Relaxed structures from a DFT study of interstitial H in a stack of monoclinic HfO2(010) between Mo(110) electrodes

They can include metastable forms and reference structures, such as a clean host or a free molecule. Learned potentials proposed many of the starting structures, and made any amorphous part.

A periodic cell (HHf56Mo75O112), relaxed in r2SCAN:
244
Lattice="10.59 0 0 -1.6816 10.0883 0 0.6864 0.2743 29.7696" pbc="T T T"
Mo 1.236 3.592 0.018
Mo 6.808 7.615 0.01
Mo 9.136 2.892 0.058
Mo 1.399 6.307 0.101
Mo 1.694 8.9 0.054
Mo 8.999 0.203 0.162
Mo 6.679 5.005 0.159
Mo 4.955 0.583 2.13
Mo 2.73 5.29 2.144
Mo 3.014 7.982 2.144
Mo 7.607 1.232 2.165
Mo -0.2 1.915 2.233
Mo 2.457 2.595 2.19
Mo 5.163 3.26 2.151
Mo 7.909 3.954 2.18
Mo -0.034 4.598 2.197
Mo 5.389 5.934 2.171
Mo 8.155 6.672 2.195
Mo 0.261 7.261 2.183
Mo 5.693 8.65 2.153
Mo 8.437 9.337 2.199
Mo 0.548 9.993 2.169
Mo 6.872 7.618 4.334
Mo 8.857 0.25 4.406
Mo 0.99 0.912 4.401
Mo 3.698 1.591 4.371
Mo 6.411 2.26 4.375
Mo 9.11 2.927 4.411
Mo 1.243 3.602 4.389
Mo 3.949 4.273 4.369
Mo 6.657 4.949 4.406
Mo 9.379 5.599 4.418
Mo 1.493 6.269 4.377
Mo 4.204 6.961 4.379
Mo -0.901 8.325 4.39
Mo 1.771 8.979 4.358
Mo 4.458 9.655 4.393
H 8.267 7.929 5.511
Mo 2.954 7.945 6.535
Mo 4.935 0.548 6.576
Mo 7.645 1.252 6.588
Mo 10.343 1.917 6.631
Mo 2.513 2.604 6.58
Mo 5.187 3.272 6.595
Mo 7.892 3.933 6.643
Mo 0.015 4.613 6.618
Mo 2.707 5.28 6.575
Mo 5.443 5.972 6.609
Mo 0.302 7.317 6.614
Mo 0.545 10.015 6.61
Mo 5.667 8.646 6.652
Mo 8.407 9.354 6.693
Mo 8.1 6.566 6.759
Mo 1.118 0.9 8.718
Mo 6.354 2.244 8.683
Mo 9.164 2.854 8.75
Mo 4.023 7.021 8.659
Mo 1.779 8.969 8.706
Mo 8.754 0.199 8.82
Mo 1.376 3.529 8.757
Mo 3.919 4.338 8.809
Mo 9.504 5.594 8.77
Mo -0.953 8.305 8.819
Mo 4.529 9.695 8.781
Mo 3.804 1.661 8.851
Mo 6.426 5.026 8.91
Mo 1.411 6.178 8.932
Mo 7.011 7.627 8.949
O 3.465 8.554 10.275
O 6.817 3.48 10.375
O 9.414 4.208 10.384
O 0.419 9.209 10.361
O 9.049 1.479 10.532
O 6.705 6.266 10.687
O 3.566 1.46 10.85
O 1.46 6.474 10.975
Hf 0.021 2.653 11.313
Hf 5.022 7.438 11.269
Hf 5.225 2.561 11.404
Hf -0.309 7.42 11.394
Hf 2.667 4.936 11.61
Hf 7.905 4.767 11.724
Hf 2.108 9.747 11.72
Hf 7.451 9.907 11.783
O 0.264 0.844 12.283
O 5.534 0.757 12.289
O 4.425 5.871 12.328
O 9.648 5.854 12.437
O 1.344 3.555 12.631
O 6.037 8.539 12.675
O 3.972 3.478 12.821
O 0.742 8.487 12.84
O 8.671 8.482 12.789
O 9.271 3.411 12.864
O 6.6 3.485 12.856
O 3.366 8.437 12.939
O 8.134 0.849 13.23
O 2.891 0.794 13.296
O 7.151 5.889 13.286
O 1.958 5.831 13.401
Hf 0.148 4.87 13.904
Hf 5.391 4.879 13.91
Hf -0.554 9.872 13.872
Hf 4.697 9.851 13.877
Hf 2.761 2.567 14.302
Hf 8.032 2.592 14.334
Hf 7.295 7.624 14.313
Hf 2.015 7.614 14.357
O 6.28 1.529 14.938
O 0.987 1.561 14.887
O 5.43 6.654 14.924
O 0.145 6.617 14.952
O 8.697 9.024 15.332
O 1.522 3.959 15.436
O 4.169 3.976 15.361
O 9.469 3.987 15.366
O 3.406 9.038 15.413
O 6.06 9.019 15.406
O 6.804 3.989 15.467
O 0.743 9.023 15.461
O 8.946 1.558 15.845
O 3.638 1.573 15.861
O 2.818 6.606 15.926
O 8.107 6.601 15.854
Hf 0.125 2.59 16.465
Hf 5.417 2.585 16.481
Hf -0.697 7.64 16.488
Hf 4.599 7.632 16.505
Hf 2.835 4.829 16.924
Hf 8.13 4.84 16.918
Hf 2.019 9.89 16.921
Hf 7.314 9.892 16.899
O 10.768 0.83 17.516
O 4.626 5.86 17.542
O 9.905 5.879 17.546
O 5.457 0.846 17.559
O 1.418 3.451 17.948
O 5.883 8.504 17.946
O 6.715 3.447 17.962
O 9.365 3.446 18.018
O 4.069 3.451 18.046
O 0.593 8.495 17.962
O 8.525 8.499 18.02
O 3.238 8.503 18.063
O 8.107 0.828 18.432
O 7.257 5.879 18.443
O 2.818 0.833 18.452
O 1.978 5.87 18.463
Hf 0.2 4.849 19.069
Hf 5.494 4.842 19.081
Hf -0.636 9.892 19.064
Hf 4.655 9.889 19.081
Hf 2.782 2.586 19.515
Hf 8.083 2.586 19.496
Hf 1.94 7.629 19.518
Hf 7.233 7.63 19.501
O 1.016 1.558 20.117
O 0.169 6.604 20.131
O 5.458 6.602 20.138
O 6.318 1.548 20.15
O 9.5 3.982 20.521
O 8.656 9.016 20.516
O 1.566 3.984 20.631
O 4.212 3.981 20.565
O 6.859 3.979 20.626
O 0.712 9.024 20.632
O 3.365 9.023 20.563
O 6.007 9.012 20.636
O 8.973 1.549 21.008
O 8.104 6.594 21.031
O 3.658 1.565 21.056
O 2.811 6.598 21.065
Hf 0.148 2.603 21.654
Hf 5.446 2.593 21.668
Hf -0.723 7.638 21.657
Hf 4.58 7.618 21.686
Hf 2.869 4.848 22.123
Hf 8.146 4.84 22.095
Hf 2.001 9.883 22.099
Hf 7.292 9.888 22.074
O 5.456 0.842 22.734
O 10.765 0.821 22.678
O 4.649 5.861 22.742
O 9.927 5.862 22.689
O 6.754 3.442 23.133
O 9.388 3.425 23.137
O 1.471 3.474 23.133
O 0.547 8.515 23.143
O 3.194 8.496 23.237
O 5.832 8.489 23.174
O 8.483 8.479 23.171
O 4.115 3.459 23.261
O 8.101 0.791 23.611
O 2.881 0.789 23.686
O 2.022 5.891 23.691
O 7.292 5.874 23.676
Hf 0.212 4.877 24.231
Hf -0.708 9.903 24.242
Hf 5.537 4.826 24.298
Hf 4.591 9.899 24.264
Hf 2.848 2.567 24.684
Hf 8.169 2.556 24.655
Hf 1.85 7.663 24.709
Hf 7.184 7.658 24.686
O 1.076 1.605 25.166
O 0.088 6.646 25.244
O 6.414 1.501 25.362
O 5.406 6.591 25.354
O 9.524 4.003 25.571
O 8.521 9.068 25.643
O 6.934 3.887 25.787
O 4.312 4.03 25.835
O 3.229 9.062 25.77
O 1.619 3.936 25.897
O 0.559 8.985 25.87
O 5.873 8.987 25.889
O 9.246 1.492 26.088
O 3.878 1.673 26.24
O 2.688 6.655 26.332
O 7.989 6.687 26.308
Hf 4.445 7.665 26.802
Hf 0.343 2.565 26.892
Hf 9.732 7.685 26.867
Hf 5.69 2.554 26.992
Hf 8.288 4.83 27.16
Hf 2.968 4.854 27.195
Hf 1.561 10.143 27.231
Hf 7.004 10.055 27.213
O 1.502 1.025 27.603
O 10.041 5.824 27.624
O 7.217 1.322 27.913
O 9.341 3.262 27.924
O 4.542 5.993 28.051
O 6.641 4.098 28.296
O 8.526 9.06 28.304
O 4.965 0.354 28.372
Mo 5.041 9.985 29.549
Mo 1.717 1.288 29.633
Mo 10.074 6.017 29.614
Mo 4.587 4.478 29.654
Mo 4.993 7.289 29.709
Mo -0.277 8.575 29.699
Mo 4.345 1.88 29.761
Mo 7.183 2.491 29.751

A periodic cell (HHf56Mo75O112), relaxed in r2SCAN:
244
Lattice="10.59 0 0 -1.6816 10.0883 0 0.6864 0.2743 29.7696" pbc="T T T"
Mo 1.238 3.591 0.025
Mo 9.141 2.9 0.059
Mo 1.411 6.315 0.111
Mo 1.698 8.903 0.064
Mo 9.005 0.202 0.162
Mo 6.673 5.005 0.159
Mo 4.962 0.586 2.137
Mo 8.156 6.67 2.123
Mo 7.613 1.234 2.168
Mo -0.196 1.919 2.235
Mo 2.467 2.6 2.194
Mo 5.17 3.262 2.151
Mo 7.923 3.953 2.181
Mo -0.023 4.595 2.197
Mo 2.74 5.292 2.152
Mo 5.395 5.94 2.176
Mo 0.272 7.261 2.187
Mo 3.024 7.99 2.153
Mo 5.701 8.649 2.16
Mo 8.444 9.359 2.194
Mo 0.552 9.997 2.173
H 8.522 7.056 3.876
Mo 8.865 0.239 4.417
Mo 1 0.925 4.403
Mo 3.709 1.595 4.375
Mo 6.422 2.27 4.377
Mo 9.12 2.919 4.413
Mo 1.259 3.601 4.393
Mo 3.96 4.281 4.375
Mo 6.655 4.953 4.401
Mo 1.503 6.276 4.382
Mo 4.21 6.97 4.384
Mo 6.866 7.657 4.404
Mo 1.775 8.986 4.364
Mo 4.465 9.664 4.397
Mo 9.419 5.555 4.453
Mo -0.903 8.365 4.45
Mo 2.964 7.952 6.541
Mo 4.944 0.554 6.582
Mo 7.653 1.259 6.591
Mo 10.355 1.908 6.634
Mo 2.524 2.612 6.582
Mo 5.2 3.275 6.599
Mo 7.9 3.947 6.642
Mo 0.026 4.611 6.633
Mo 2.72 5.283 6.579
Mo 5.456 5.973 6.619
Mo 0.295 7.322 6.614
Mo 5.684 8.646 6.65
Mo 8.405 9.318 6.649
Mo 0.556 10.024 6.617
Mo 8.121 6.625 6.711
Mo 1.109 0.91 8.707
Mo 6.362 2.244 8.691
Mo 9.165 2.859 8.749
Mo 4.028 7.026 8.659
Mo 1.778 8.963 8.705
Mo 8.77 0.197 8.814
Mo 1.384 3.539 8.761
Mo 3.924 4.342 8.814
Mo 9.498 5.61 8.764
Mo -0.941 8.317 8.81
Mo 4.538 9.711 8.785
Mo 3.804 1.67 8.854
Mo 6.454 5.035 8.89
Mo 1.413 6.183 8.935
Mo 7.018 7.63 8.93
O 3.477 8.564 10.277
O 6.814 3.486 10.379
O 9.414 4.217 10.379
O 0.439 9.193 10.373
O 9.045 1.483 10.531
O 6.72 6.272 10.682
O 3.571 1.451 10.848
O 1.461 6.474 10.979
Hf 0.019 2.656 11.311
Hf 5.033 7.428 11.261
Hf 5.225 2.558 11.406
Hf -0.309 7.419 11.395
Hf 2.665 4.936 11.61
Hf 7.905 4.765 11.725
Hf 2.107 9.74 11.728
Hf 7.448 9.912 11.782
O 0.263 0.845 12.28
O 5.533 0.757 12.295
O 4.427 5.869 12.324
O 9.647 5.853 12.441
O 1.343 3.553 12.632
O 6.034 8.539 12.67
O 3.971 3.476 12.822
O 0.737 8.482 12.848
O 8.667 8.483 12.786
O 9.268 3.41 12.861
O 6.599 3.482 12.859
O 3.36 8.437 12.946
O 8.133 0.848 13.231
O 2.889 0.791 13.297
O 7.146 5.889 13.283
O 1.96 5.828 13.405
Hf 0.147 4.869 13.905
Hf 5.389 4.877 13.91
Hf 4.695 9.848 13.879
Hf -0.558 9.87 13.872
Hf 2.758 2.565 14.302
Hf 8.031 2.591 14.334
Hf 7.292 7.623 14.311
Hf 2.013 7.611 14.361
O 6.28 1.526 14.94
O 0.985 1.559 14.887
O 5.427 6.652 14.923
O 0.145 6.613 14.956
O 8.694 9.021 15.33
O 1.52 3.955 15.438
O 4.166 3.974 15.362
O 9.467 3.984 15.365
O 3.404 9.036 15.417
O 6.059 9.016 15.406
O 6.802 3.988 15.467
O 0.74 9.021 15.464
O 8.944 1.556 15.845
O 3.636 1.57 15.861
O 2.816 6.603 15.93
O 8.104 6.598 15.852
Hf 0.123 2.588 16.465
Hf 5.414 2.582 16.482
Hf -0.699 7.638 16.488
Hf 4.597 7.629 16.506
Hf 2.833 4.825 16.925
Hf 8.127 4.838 16.918
Hf 2.017 9.888 16.922
Hf 7.311 9.89 16.9
O 10.765 0.827 17.516
O 4.624 5.857 17.542
O 9.902 5.876 17.547
O 5.454 0.845 17.561
O 1.416 3.448 17.949
O 5.881 8.502 17.947
O 4.067 3.448 18.047
O 6.712 3.444 17.962
O 9.362 3.444 18.018
O 0.59 8.493 17.963
O 8.522 8.497 18.02
O 3.236 8.5 18.064
O 8.104 0.826 18.433
O 7.254 5.877 18.443
O 2.815 0.831 18.453
O 1.976 5.867 18.465
Hf 0.198 4.846 19.07
Hf 5.491 4.84 19.081
Hf -0.639 9.89 19.065
Hf 4.652 9.886 19.081
Hf 2.779 2.584 19.516
Hf 8.08 2.584 19.497
Hf 1.938 7.627 19.519
Hf 7.23 7.628 19.502
O 1.013 1.555 20.118
O 0.166 6.602 20.131
O 5.455 6.6 20.139
O 6.316 1.546 20.151
O 9.497 3.98 20.521
O 8.653 9.014 20.516
O 1.563 3.982 20.632
O 4.209 3.979 20.566
O 6.856 3.976 20.626
O 0.709 9.022 20.633
O 3.362 9.02 20.564
O 6.004 9.01 20.637
O 8.97 1.547 21.008
O 8.102 6.591 21.031
O 3.655 1.563 21.057
O 2.808 6.596 21.067
Hf 0.145 2.601 21.654
Hf 5.443 2.591 21.669
Hf -0.725 7.636 21.657
Hf 4.577 7.616 21.687
Hf 2.866 4.845 22.124
Hf 8.143 4.838 22.095
Hf 1.999 9.881 22.099
Hf 7.29 9.886 22.075
O 5.453 0.84 22.734
O 10.762 0.819 22.679
O 4.646 5.858 22.742
O 9.924 5.859 22.689
O 6.751 3.441 23.134
O 9.385 3.423 23.137
O 1.468 3.473 23.135
O 0.545 8.514 23.143
O 3.191 8.494 23.237
O 5.829 8.488 23.174
O 8.481 8.476 23.17
O 4.112 3.457 23.264
O 8.098 0.79 23.611
O 2.879 0.788 23.687
O 2.021 5.888 23.694
O 7.289 5.872 23.676
Hf 0.209 4.875 24.232
Hf -0.71 9.901 24.242
Hf 5.533 4.825 24.299
Hf 4.588 9.898 24.264
Hf 2.846 2.564 24.687
Hf 8.166 2.555 24.655
Hf 1.848 7.662 24.709
Hf 7.181 7.657 24.685
O 1.074 1.602 25.169
O 0.085 6.647 25.239
O 6.413 1.499 25.364
O 5.401 6.591 25.353
O 9.52 4.002 25.571
O 8.517 9.067 25.639
O 6.93 3.886 25.788
O 4.307 4.032 25.837
O 3.228 9.062 25.771
O 1.615 3.935 25.9
O 0.558 8.986 25.869
O 5.871 8.986 25.887
O 9.245 1.491 26.088
O 3.878 1.671 26.242
O 2.683 6.657 26.335
O 7.984 6.686 26.309
Hf 4.443 7.665 26.803
Hf 0.339 2.563 26.893
Hf 9.73 7.686 26.862
Hf 5.687 2.553 26.994
Hf 8.284 4.831 27.161
Hf 2.962 4.855 27.197
Hf 1.562 10.14 27.234
Hf 6.996 10.056 27.211
O 1.512 1.035 27.606
O 10.041 5.821 27.611
O 7.217 1.324 27.915
O 9.335 3.259 27.926
O 4.536 5.995 28.053
O 6.634 4.101 28.297
O 8.525 9.07 28.294
O 4.965 0.35 28.378
Mo 1.719 1.284 29.64
Mo 10.098 6.021 29.596
Mo 5.045 9.988 29.554
Mo 4.592 4.481 29.653
Mo 4.997 7.291 29.709
Mo -0.271 8.574 29.684
Mo 4.352 1.882 29.765
Mo 7.187 2.492 29.754
Mo 7.497 7.89 29.764
